Relaxed structures: Pm-3m YPd3(111) on Fm-3m Mg2Ge(111)

4 cells of YPd3(111) on 7 of Mg2Ge(111), with [1-10] along [2-31]; the film is strained by +2.8% and +2.8% in the plane and −2.1% along its normal. The learned potential PET-MAD placed the film on the substrate, for up to three pairs of terminations. DFT then relaxed up to 6 Å on each side of the interface, with the rest of the substrate held and the rest of the film rigid, and the same atoms of each slab alone.

The interface (49 Ge, 98 Mg, 60 Pd and 20 Y atoms), relaxed in r2SCAN+rVV10:
227
Lattice="-2.2424 11.6519 0 -8.9696 -7.7679 0 0 0 48" pbc="T T F"
Mg -8.97 -5.177 6.702
Mg -6.728 -1.293 6.702
Mg -2.243 -1.293 6.702
Mg -8.97 2.59 6.702
Mg -4.485 2.59 6.702
Mg -6.728 6.474 6.702
Mg -2.243 6.474 6.702
Ge -6.729 -3.884 7.405
Ge -8.971 0 7.405
Ge -4.486 0 7.405
Ge -0.002 0 7.405
Ge -6.729 3.884 7.405
Ge -2.244 3.884 7.405
Ge -4.486 7.768 7.405
Mg -8.969 -2.589 8.403
Mg -4.484 -2.589 8.403
Mg -6.726 1.295 8.403
Mg -2.242 1.295 8.403
Mg -8.969 5.179 8.403
Mg -4.484 5.179 8.403
Mg -2.242 9.063 8.403
Mg -6.726 -3.884 10.202
Mg -8.968 0 10.202
Mg -4.484 0 10.202
Mg -11.211 3.884 10.202
Mg -6.726 3.884 10.202
Mg -2.241 3.884 10.202
Mg -4.484 7.768 10.202
Ge -8.97 -2.589 11.143
Ge -4.485 -2.589 11.143
Ge -6.727 1.295 11.143
Ge -2.242 1.295 11.143
Ge -8.97 5.179 11.143
Ge -4.485 5.179 11.143
Ge -2.242 9.063 11.143
Mg -8.97 -5.179 12.042
Mg -6.727 -1.295 12.042
Mg -2.242 -1.295 12.042
Mg -8.97 2.589 12.042
Mg -4.485 2.589 12.042
Mg -6.727 6.473 12.042
Mg -2.242 6.473 12.042
Mg -8.97 -2.589 13.873
Mg -4.485 -2.589 13.873
Mg -6.727 1.295 13.873
Mg -2.242 1.295 13.873
Mg -8.97 5.179 13.873
Mg -4.485 5.179 13.873
Mg -2.242 9.063 13.873
Ge -8.97 -5.179 14.789
Ge -6.727 -1.295 14.789
Ge -2.242 -1.295 14.789
Ge -8.97 2.589 14.789
Ge -4.485 2.589 14.789
Ge -6.727 6.473 14.789
Ge -2.242 6.473 14.789
Mg -6.727 -3.884 15.704
Mg -8.97 0 15.704
Mg -4.485 0 15.704
Mg 0 0 15.704
Mg -6.727 3.884 15.704
Mg -2.242 3.884 15.704
Mg -4.485 7.768 15.704
Mg -8.97 -5.179 17.535
Mg -6.727 -1.295 17.535
Mg -2.242 -1.295 17.535
Mg -8.97 2.589 17.535
Mg -4.485 2.589 17.535
Mg -6.727 6.473 17.535
Mg -2.242 6.473 17.535
Ge -6.727 -3.884 18.451
Ge -8.97 0 18.451
Ge -4.485 0 18.451
Ge 0 0 18.451
Ge -6.727 3.884 18.451
Ge -2.242 3.884 18.451
Ge -4.485 7.768 18.451
Mg -8.97 -2.589 19.366
Mg -4.485 -2.589 19.366
Mg -6.727 1.295 19.366
Mg -2.242 1.295 19.366
Mg -8.97 5.179 19.366
Mg -4.485 5.179 19.366
Mg -2.242 9.063 19.366
Mg -6.727 -3.884 21.197
Mg -8.97 0 21.197
Mg -4.485 0 21.197
Mg 0 0 21.197
Mg -6.727 3.884 21.197
Mg -2.242 3.884 21.197
Mg -4.485 7.768 21.197
Ge -8.97 -2.589 22.112
Ge -4.485 -2.589 22.112
Ge -6.727 1.295 22.112
Ge -2.242 1.295 22.112
Ge -8.97 5.179 22.112
Ge -4.485 5.179 22.112
Ge -2.242 9.063 22.112
Mg -8.97 -5.179 23.028
Mg -6.727 -1.295 23.028
Mg -2.242 -1.295 23.028
Mg -8.97 2.589 23.028
Mg -4.485 2.589 23.028
Mg -6.727 6.473 23.028
Mg -2.242 6.473 23.028
Mg -8.97 -2.589 24.859
Mg -4.485 -2.589 24.859
Mg -6.727 1.295 24.859
Mg -2.242 1.295 24.859
Mg -8.97 5.179 24.859
Mg -4.485 5.179 24.859
Mg -2.242 9.063 24.859
Ge -6.715 -1.324 25.748
Ge -8.978 -5.179 25.796
Ge -2.238 -1.289 25.798
Ge -8.95 2.613 25.751
Ge -4.482 2.583 25.797
Ge -6.726 6.474 25.79
Ge -2.275 6.476 25.752
Mg -8.972 -0.003 26.573
Mg -6.746 -3.929 26.747
Mg -4.497 -0.02 26.725
Mg -11.189 3.881 26.729
Mg -6.681 3.889 26.749
Mg -2.254 3.905 26.731
Mg -4.512 7.803 26.754
Mg -6.83 -1.348 28.439
Mg -8.87 2.525 28.446
Mg -2.241 6.589 28.449
Mg -6.73 6.468 28.506
Mg -9.089 -5.202 28.553
Mg -2.203 -1.188 28.561
Mg -4.417 2.497 28.556
Ge -8.973 -0.005 29.245
Ge -8.944 -7.689 29.537
Ge -4.44 -0.07 29.529
Ge -2.327 3.866 29.541
Ge -6.899 -3.99 29.626
Ge -6.56 3.781 29.647
Ge -4.481 7.967 29.661
Mg -4.724 -2.66 29.871
Mg -8.797 5.007 29.879
Mg -4.428 5.409 29.873
Mg -9.167 -2.537 30.106
Mg -6.684 1.079 30.121
Mg -2.084 9.211 30.119
Mg -2.255 1.288 30.579
Pd -5.629 -3.952 32.001
Pd -6.191 -1.075 32.011
Pd -9.472 2.94 32.008
Pd -7.265 4.87 32.021
Pd -2.338 5.86 32.003
Pd -5.117 6.81 32.01
Pd -0.873 -0.308 32.067
Pd -4.333 0.871 32.066
Pd -1.581 3.284 32.072
Y -8.024 -5.787 32.27
Pd -8.286 -2.901 32.346
Y -3.265 -1.846 32.278
Y -8.99 -0.01 32.27
Pd -6.838 2.046 32.347
Y -4.478 3.712 32.273
Pd -2.884 8.587 32.333
Pd -9.576 -1.646 34.447
Pd -7.283 0.299 34.448
Pd -10.121 1.314 34.444
Y -2.262 1.285 34.371
Pd -5.637 5.173 34.381
Pd -8.418 6.145 34.377
Pd -6.19 8.062 34.377
Pd -9.012 -4.554 34.486
Y -6.664 -2.591 34.504
Pd -4.487 -0.653 34.459
Pd -5.049 2.241 34.488
Y -7.923 3.29 34.505
Pd -10.685 4.21 34.457
Pd -2.831 4.181 34.456
Y -3.417 7.035 34.502
Pd -3.94 10.047 34.484
Pd -7.308 -4.216 36.756
Pd -5.066 -2.274 36.756
Pd -7.869 -1.303 36.756
Pd -2.823 -0.332 36.756
Y -5.626 0.639 36.756
Pd -8.429 1.61 36.756
Pd -0.581 1.61 36.756
Pd -3.384 2.581 36.756
Pd -6.187 3.552 36.756
Pd -8.99 4.523 36.756
Y -1.141 4.523 36.756
Pd -3.944 5.494 36.756
Y -6.747 6.465 36.756
Pd -1.702 7.436 36.756
Pd -4.505 8.407 36.756
Y -2.263 10.349 36.756
Y -7.873 -5.831 39.056
Pd -5.637 -3.879 39.053
Pd -8.413 -2.914 39.054
Y -3.388 -1.947 39.056
Pd -6.194 -0.992 39.053
Y -8.994 -0.005 39.056
Pd -1.152 0.005 39.053
Pd -3.928 0.97 39.054
Pd -6.758 1.947 39.053
Pd -9.534 2.912 39.054
Pd -1.709 2.892 39.053
Y -4.509 3.879 39.056
Pd -7.315 4.834 39.053
Pd -2.273 5.831 39.053
Pd -5.05 6.795 39.054
Pd -2.83 8.718 39.053
Pd -8.996 -4.528 41.298
Y -6.744 -2.59 41.343
Pd -9.552 -1.631 41.297
Pd -4.511 -0.644 41.298
Pd -7.304 0.322 41.297
Pd -10.117 1.298 41.298
Y -2.259 1.294 41.343
Pd -5.067 2.253 41.297
Y -7.865 3.236 41.343
Pd -10.674 4.195 41.297
Pd -2.82 4.206 41.297
Pd -5.632 5.182 41.298
Pd -8.426 6.148 41.297
Y -3.38 7.12 41.343
Pd -6.189 8.079 41.297
Pd -3.941 10.032 41.297

The strained slab of Pm-3m YPd3(111) alone (60 Pd and 20 Y atoms), relaxed in r2SCAN+rVV10:
80
Lattice="-2.2424 11.6519 0 -8.9696 -7.7679 0 0 0 22.4" pbc="T T F"
Y -7.876 -5.847 6.615
Y -3.39 -1.964 6.615
Y -8.996 -0.021 6.615
Y -4.512 3.863 6.614
Pd -5.622 -3.921 6.662
Pd -8.459 -2.939 6.662
Pd -6.185 -0.964 6.665
Pd -1.137 -0.037 6.662
Pd -3.974 0.945 6.662
Pd -6.743 1.905 6.662
Pd -9.58 2.887 6.662
Pd -1.7 2.92 6.664
Pd -7.306 4.862 6.665
Pd -2.258 5.789 6.662
Pd -5.095 6.771 6.662
Pd -2.822 8.746 6.665
Pd -8.981 -4.566 8.899
Y -6.755 -2.606 8.896
Pd -9.552 -1.62 8.9
Pd -4.496 -0.682 8.899
Pd -7.337 0.303 8.899
Pd -10.102 1.26 8.899
Y -2.27 1.278 8.896
Pd -5.067 2.263 8.9
Y -7.876 3.22 8.896
Pd -10.673 4.205 8.9
Pd -2.852 4.187 8.899
Pd -5.617 5.144 8.899
Pd -8.458 6.129 8.899
Y -3.391 7.103 8.896
Pd -6.189 8.089 8.9
Pd -3.973 10.013 8.899
Pd -7.314 -4.223 11.202
Pd -5.071 -2.281 11.202
Pd -7.874 -1.31 11.202
Pd -2.829 -0.339 11.202
Y -5.632 0.632 11.202
Pd -8.435 1.603 11.202
Pd -0.586 1.603 11.202
Pd -3.389 2.574 11.202
Pd -6.192 3.545 11.202
Pd -8.995 4.516 11.202
Y -1.147 4.516 11.202
Pd -3.95 5.487 11.202
Y -6.753 6.458 11.202
Pd -1.708 7.429 11.202
Pd -4.511 8.4 11.202
Y -2.268 10.342 11.202
Y -7.878 -5.838 13.501
Pd -5.642 -3.886 13.498
Pd -8.419 -2.921 13.499
Y -3.394 -1.954 13.501
Pd -6.2 -0.999 13.498
Y -9 -0.012 13.501
Pd -1.157 -0.002 13.498
Pd -3.934 0.963 13.499
Pd -6.763 1.94 13.498
Pd -9.54 2.905 13.499
Pd -1.715 2.885 13.498
Y -4.515 3.872 13.501
Pd -7.321 4.827 13.498
Pd -2.279 5.824 13.498
Pd -5.055 6.788 13.499
Pd -2.836 8.711 13.498
Pd -9.002 -4.535 15.743
Pd -9.558 -1.638 15.742
Pd -4.517 -0.651 15.743
Pd -7.31 0.315 15.742
Pd -10.123 1.291 15.743
Pd -5.073 2.246 15.742
Pd -10.679 4.188 15.742
Pd -2.825 4.199 15.742
Pd -5.638 5.175 15.743
Pd -8.431 6.141 15.742
Pd -6.194 8.072 15.742
Pd -3.946 10.025 15.742
Y -6.749 -2.597 15.788
Y -2.265 1.287 15.788
Y -7.871 3.229 15.788
Y -3.386 7.113 15.788
